Relaxed structures: F-43m CdS(110) on Fm-3m Cs2TeCl6(110)

3 cells of CdS(110) on 1 of Cs2TeCl6(110), with [1-1-2] along [1-10]; the film is strained by +2.3% and +2.3% in the plane and −2.4% along its normal. The learned potential PET-MAD placed the film on the substrate, for up to three pairs of terminations. DFT then relaxed up to 6 Å on each side of the interface, with the rest of the substrate held and the rest of the film rigid, and the same atoms of each slab alone.

The interface (33 Cd, 30 Cl, 10 Cs, 33 S and 5 Te atoms), relaxed in r2SCAN+rVV10:
111
Lattice="7.3418 0 0 0 10.3828 0 0 0 53.76" pbc="T T F"
Cl 1.858 0 6.53
Cl 5.487 0.002 6.532
Te 0.002 -0.001 8.231
Cl 7.341 2.558 8.3
Cl 7.338 7.821 8.291
Cs 3.675 2.466 8.4
Cs 3.675 7.914 8.391
Cl 1.881 5.19 10.14
Cl 5.457 5.191 10.134
Cl 1.79 10.376 10.117
Cl 5.554 10.378 10.117
Cs 0 2.596 11.978
Cl 3.671 2.641 11.978
Te 3.671 5.191 11.978
Cl 3.671 7.742 11.978
Cs 0 7.787 11.978
Cl 1.803 0 13.846
Cl 5.539 0 13.846
Cl 1.868 5.191 13.782
Cl 5.474 5.191 13.782
Te 0 0 15.649
Cl 0 2.55 15.649
Cs 3.671 2.596 15.649
Cl 0 7.833 15.649
Cs 3.671 7.787 15.649
Cl 1.803 0 17.453
Cl 5.539 0 17.453
Cl 1.868 5.191 17.517
Cl 5.474 5.191 17.517
Cs 7.316 2.606 19.309
Te 3.665 5.189 19.323
Cl 3.676 7.762 19.301
Cs 7.299 7.781 19.31
Cl 3.644 2.662 19.351
Cl 1.653 10.336 20.985
Cl 5.504 5.188 21.133
Cl 1.891 5.244 21.154
Cl 5.444 0.172 21.379
Cl 0.331 2.611 22.871
Cs 3.762 7.776 22.864
Te 0.146 0.081 22.967
Cl 7.319 7.902 22.963
Cs 3.958 2.805 23.381
Cl 2.233 10.347 24.328
Cl 5.943 0.499 25.103
S 5.237 5.266 26.747
S 2.764 1.93 26.88
S 0.564 8.554 26.872
Cd 0.582 0.663 27.11
Cd 5.702 7.632 27.402
Cd 3.104 4.279 27.524
Cd 4.059 0.955 28.806
Cd 6.482 4.351 28.791
S 6.473 1.803 28.883
S 4.084 8.769 28.946
Cd 1.693 7.875 28.979
S 1.5 5.32 29.084
Cd 0.387 0.967 30.949
S 2.815 1.799 30.932
S 5.257 5.27 30.907
Cd 2.866 4.346 31.036
Cd 5.313 7.844 31.003
S 0.357 8.78 30.978
Cd 4.057 0.94 32.982
S 6.456 1.838 32.98
Cd 6.505 4.401 32.982
S 1.562 5.299 32.98
Cd 1.61 7.862 32.982
S 4.009 8.76 32.98
Cd 0.386 0.94 35.004
S 2.785 1.838 35.002
Cd 2.834 4.401 35.004
S 5.233 5.299 35.002
Cd 5.281 7.862 35.004
S 0.338 8.76 35.002
Cd 4.057 0.94 37.026
S 6.456 1.838 37.024
Cd 6.505 4.401 37.026
S 1.562 5.299 37.024
Cd 1.61 7.862 37.026
S 4.009 8.76 37.024
Cd 0.386 0.94 39.048
S 2.785 1.838 39.046
Cd 2.834 4.401 39.048
S 5.233 5.299 39.046
Cd 5.281 7.862 39.048
S 0.338 8.76 39.046
Cd 4.057 0.94 41.071
S 6.456 1.838 41.068
Cd 6.505 4.401 41.071
S 1.562 5.299 41.068
Cd 1.61 7.862 41.071
S 4.009 8.76 41.068
Cd 0.422 0.917 43.032
Cd 2.869 4.378 43.032
Cd 5.316 7.839 43.032
S 2.818 1.818 43.116
S 5.265 5.278 43.116
S 0.371 8.739 43.116
S 6.484 1.82 45.069
S 1.589 5.281 45.069
S 4.036 8.742 45.069
Cd 4.093 0.916 45.208
Cd 6.541 4.377 45.208
Cd 1.646 7.838 45.208
Cd 0.752 0.68 46.614
Cd 3.199 4.141 46.614
Cd 5.646 7.602 46.614
S 2.88 1.771 47.233
S 5.328 5.232 47.233
S 0.433 8.693 47.233

The slab of Fm-3m Cs2TeCl6(110) alone (30 Cl, 10 Cs and 5 Te atoms), relaxed in r2SCAN+rVV10:
45
Lattice="7.3418 0 0 0 10.3828 0 0 0 32" pbc="T T F"
Cl 1.858 0 6.875
Cl 5.487 0.002 6.877
Te 0.002 -0.001 8.576
Cl 7.341 2.558 8.645
Cl 7.338 7.821 8.636
Cs 3.675 2.466 8.745
Cs 3.675 7.914 8.736
Cl 1.881 5.19 10.485
Cl 5.457 5.191 10.479
Cl 1.79 10.376 10.461
Cl 5.554 10.378 10.461
Cs 0 2.596 12.323
Cl 3.671 2.641 12.323
Te 3.671 5.191 12.323
Cl 3.671 7.742 12.323
Cs 0 7.787 12.323
Cl 1.868 5.191 14.127
Cl 5.474 5.191 14.127
Cl 1.803 0 14.191
Cl 5.539 0 14.191
Te 0 0 15.994
Cl 0 2.55 15.994
Cs 3.671 2.596 15.994
Cl 0 7.833 15.994
Cs 3.671 7.787 15.994
Cl 1.803 0 17.797
Cl 5.539 0 17.797
Cl 1.868 5.191 17.862
Cl 5.474 5.191 17.862
Cl 3.664 2.641 19.646
Cl 3.672 7.745 19.649
Cs 0.004 2.565 19.697
Te 3.672 5.194 19.66
Cs -0.001 7.818 19.701
Cl 5.543 0.006 21.541
Cl 1.882 5.192 21.507
Cl 5.46 5.184 21.506
Cl 1.791 10.381 21.539
Cs 3.669 2.476 23.248
Cs 3.673 7.912 23.247
Te 7.339 0.002 23.431
Cl 0.007 2.56 23.371
Cl 7.332 7.824 23.365
Cl 5.48 0.007 25.125
Cl 1.854 10.371 25.124

The strained slab of F-43m CdS(110) alone (33 Cd and 33 S atoms), relaxed in r2SCAN+rVV10:
66
Lattice="7.3418 0 0 0 10.3828 0 0 0 33.6" pbc="T T F"
S 2.877 1.76 6.593
S 5.323 5.223 6.597
S 0.428 8.685 6.596
Cd 0.748 0.67 7.214
Cd 3.195 4.13 7.211
Cd 5.642 7.593 7.213
Cd 4.091 0.904 8.618
Cd 6.539 4.366 8.62
Cd 1.643 7.826 8.62
S 6.478 1.811 8.758
S 1.588 5.27 8.757
S 4.032 8.731 8.758
S 2.817 1.805 10.709
S 5.263 5.266 10.71
S 0.368 8.728 10.71
Cd 0.419 0.906 10.793
Cd 2.867 4.366 10.792
Cd 5.313 7.827 10.793
Cd 4.053 0.929 12.756
S 6.452 1.827 12.754
Cd 6.501 4.389 12.756
S 1.558 5.288 12.754
Cd 1.606 7.85 12.756
S 4.005 8.749 12.754
Cd 0.383 0.929 14.779
S 2.781 1.827 14.777
Cd 2.83 4.389 14.779
S 5.229 5.288 14.777
Cd 5.277 7.85 14.779
S 0.334 8.749 14.777
Cd 4.053 0.929 16.801
S 6.452 1.827 16.799
Cd 6.501 4.389 16.801
S 1.558 5.288 16.799
Cd 1.606 7.85 16.801
S 4.005 8.749 16.799
Cd 0.383 0.929 18.823
S 2.781 1.827 18.821
Cd 2.83 4.389 18.823
S 5.229 5.288 18.821
Cd 5.277 7.85 18.823
S 0.334 8.749 18.821
Cd 4.053 0.929 20.845
S 6.452 1.827 20.843
Cd 6.501 4.389 20.845
S 1.558 5.288 20.843
Cd 1.606 7.85 20.845
S 4.005 8.749 20.843
Cd 0.418 0.906 22.806
Cd 2.865 4.367 22.806
Cd 5.312 7.828 22.806
S 2.814 1.806 22.891
S 5.261 5.267 22.891
S 0.367 8.728 22.891
S 6.48 1.809 24.843
S 1.585 5.27 24.843
S 4.032 8.731 24.843
Cd 4.09 0.905 24.982
Cd 6.537 4.366 24.982
Cd 1.642 7.827 24.982
Cd 0.748 0.669 26.388
Cd 3.195 4.13 26.388
Cd 5.642 7.591 26.388
S 2.876 1.76 27.007
S 5.324 5.22 27.007
S 0.429 8.681 27.007
